Relaxed surfaces of LiCd4GaHg2 (I4/mcm)

Miller indices refer to the conventional cell with roughly a = 11.1 Å, c = 5.5 Å. A slab's termination, or an adsorbate's site, needn't be the most stable one. Unless it was free, the lattice is the bulk crystal's, which may come from another functional.

A (101) slab (24 Cd, 6 Ga, 12 Hg and 6 Li atoms), relaxed in r2SCAN with the first 18 atoms held:
48
Lattice="8.1968 0 0 1.0346 8.1312 0 0 0 28.9589" pbc="T T F"
Cd 3.11 6.719 11.509
Cd 8.191 3.235 12.32
Hg 5.65 7.253 12.723
Cd 3.208 1.683 13.065
Ga 0.517 0.456 13.197
Li 5.133 4.521 13.197
Cd 8.191 6.073 13.329
Hg 2.358 4.353 13.671
Cd 6.023 1.325 14.074
Cd 3.208 6.806 14.885
Hg 6.873 3.778 15.288
Cd 1.04 2.059 15.63
Li 4.098 3.61 15.762
Ga 8.714 7.676 15.762
Cd 6.023 6.448 15.894
Hg 3.581 0.878 16.236
Cd 1.04 4.897 16.639
Cd 6.122 1.412 17.45
Hg 6.634 0.608 7.633
Cd 2.097 4.418 7.706
Cd 2.074 7.366 7.659
Li 7.444 5.98 7.904
Ga 2.2 1.68 8.12
Cd 4.868 2.914 8.185
Hg 4.588 5.848 8.342
Cd 7.859 3.043 8.885
Cd 4.18 0.216 9.673
Hg 0.728 5.48 10.234
Li 6.174 5.384 10.618
Ga 1.459 1.302 10.658
Cd 3.055 3.782 10.73
Cd 7.028 0.029 10.775
Hg 5.625 2.579 11.165
Hg 3.606 5.553 17.794
Cd 6.176 4.349 18.229
Cd 2.204 8.102 18.184
Li 3.057 2.747 18.341
Ga 7.773 6.829 18.301
Hg 8.504 2.651 18.725
Cd 5.051 7.915 19.286
Cd 1.373 5.088 20.074
Hg 4.644 2.283 20.617
Cd 4.364 5.217 20.774
Ga 7.032 6.451 20.839
Li 1.788 2.152 21.055
Cd 7.157 0.766 21.3
Cd 7.135 3.713 21.253
Hg 2.598 7.523 21.326

A (001) slab (32 Cd, 8 Ga, 16 Hg and 8 Li atoms), relaxed in r2SCAN:
64
Lattice="10.8357 0 0 0 10.8357 0 0 0 26.0287" pbc="T T F"
Li 0 5.418 7.458
Ga 0 0 7.675
Hg 3.621 1.754 8.435
Hg 7.215 9.082 8.435
Cd 8.289 0.878 8.564
Hg 8.974 3.705 8.58
Hg 1.861 7.131 8.58
Cd 2.547 9.957 8.564
Cd 0.766 2.538 8.786
Cd 6.16 3.054 8.843
Cd 4.676 7.782 8.843
Cd 10.07 8.298 8.786
Cd 3.027 4.542 8.899
Cd 7.809 6.293 8.899
Li 5.418 0 9.717
Li 0 5.418 10.232
Ga 0 0 10.318
Ga 5.418 5.418 10.292
Hg 7.107 1.679 11.435
Hg 3.728 9.156 11.435
Cd 2.496 0.892 11.504
Cd 8.34 9.944 11.504
Cd 9.926 2.506 11.612
Hg 1.698 3.718 11.619
Hg 9.137 7.118 11.619
Cd 0.91 8.329 11.612
Cd 4.552 2.964 11.686
Cd 7.87 4.546 11.735
Cd 2.966 6.29 11.735
Cd 6.284 7.872 11.686
Ga 0 0 12.935
Li 5.418 0 12.859
Ga 5.418 5.418 13.093
Li 0 5.418 13.169
Cd 8.384 0.872 14.293
Cd 0.866 2.454 14.342
Cd 9.97 8.382 14.342
Cd 2.452 9.964 14.293
Hg 3.719 1.7 14.41
Cd 6.328 2.912 14.417
Cd 4.508 7.924 14.417
Hg 7.116 9.136 14.41
Cd 2.922 4.526 14.525
Cd 7.914 6.31 14.525
Hg 9.146 3.739 14.594
Hg 1.689 7.097 14.594
Ga 0 0 15.736
Ga 5.418 5.418 15.711
Li 5.418 0 15.797
Li 0 5.418 16.312
Cd 2.391 0.876 17.13
Cd 8.445 9.96 17.13
Cd 10.094 2.364 17.186
Cd 4.652 2.88 17.243
Cd 6.184 7.956 17.243
Cd 0.742 8.472 17.186
Hg 7.279 1.713 17.448
Hg 3.557 9.123 17.448
Cd 7.965 4.54 17.465
Cd 2.871 6.296 17.465
Hg 1.797 3.664 17.594
Hg 9.039 7.171 17.594
Ga 5.418 5.418 18.354
Li 5.418 0 18.571

A (112) slab (32 Cd, 8 Ga, 16 Hg and 8 Li atoms), relaxed in r2SCAN with the first 27 atoms held:
64
Lattice="8.1968 0 0 0 15.324 0 0 0 24.9457" pbc="T T F"
Li 4.098 3.831 10.415
Li 4.098 11.493 10.415
Cd 1.04 2.325 10.811
Cd 1.04 5.337 10.811
Hg 1.323 11.493 10.918
Cd 2.173 8.775 11.241
Cd 2.173 14.211 11.241
Ga 7.679 0 11.776
Hg 3.581 1.416 11.776
Hg 3.581 6.246 11.776
Ga 7.679 7.662 11.776
Cd 4.989 8.775 12.311
Cd 4.989 14.211 12.311
Hg 5.839 11.493 12.634
Cd 6.122 2.325 12.742
Cd 6.122 5.337 12.742
Li 3.064 3.831 13.137
Li 3.064 11.493 13.137
Cd 0.006 9.987 13.533
Cd 0.006 12.999 13.533
Hg 0.289 3.831 13.64
Cd 1.139 1.113 13.963
Cd 1.139 6.549 13.963
Ga 6.645 0 14.498
Ga 6.645 7.662 14.498
Hg 2.546 9.078 14.498
Hg 2.546 13.908 14.498
Hg 7.379 11.493 7.187
Li 4.623 11.493 7.535
Li 5.44 3.831 7.741
Cd 0.048 2.352 7.836
Cd 0.048 5.31 7.836
Hg 2.602 3.831 7.892
Cd 1.786 10.047 8.215
Cd 1.786 12.939 8.215
Cd 3 1.086 8.68
Cd 3 6.576 8.68
Hg 4.462 9.076 8.937
Hg 4.462 13.91 8.937
Ga 0.356 7.806 8.983
Ga 0.356 15.18 8.983
Cd 5.916 1.085 9.413
Cd 5.916 6.577 9.413
Cd 6.994 9.995 10.058
Cd 6.994 12.991 10.058
Hg 6.775 3.831 10.157
Cd 3.995 1.174 14.88
Cd 3.995 6.488 14.88
Cd 5.167 10.042 15.429
Cd 5.167 12.944 15.429
Hg 4.751 3.831 15.567
Li 1.901 3.831 15.912
Li 2.223 11.493 16.102
Cd 7.191 2.352 16.231
Cd 7.191 5.31 16.231
Hg 7.552 11.493 16.36
Cd 0.425 8.895 16.973
Cd 0.425 14.091 16.973
Ga 6.016 7.745 17.111
Ga 6.016 15.241 17.111
Hg 1.569 1.536 17.328
Hg 1.569 6.126 17.328
Cd 3.376 8.378 17.319
Cd 3.376 14.608 17.319
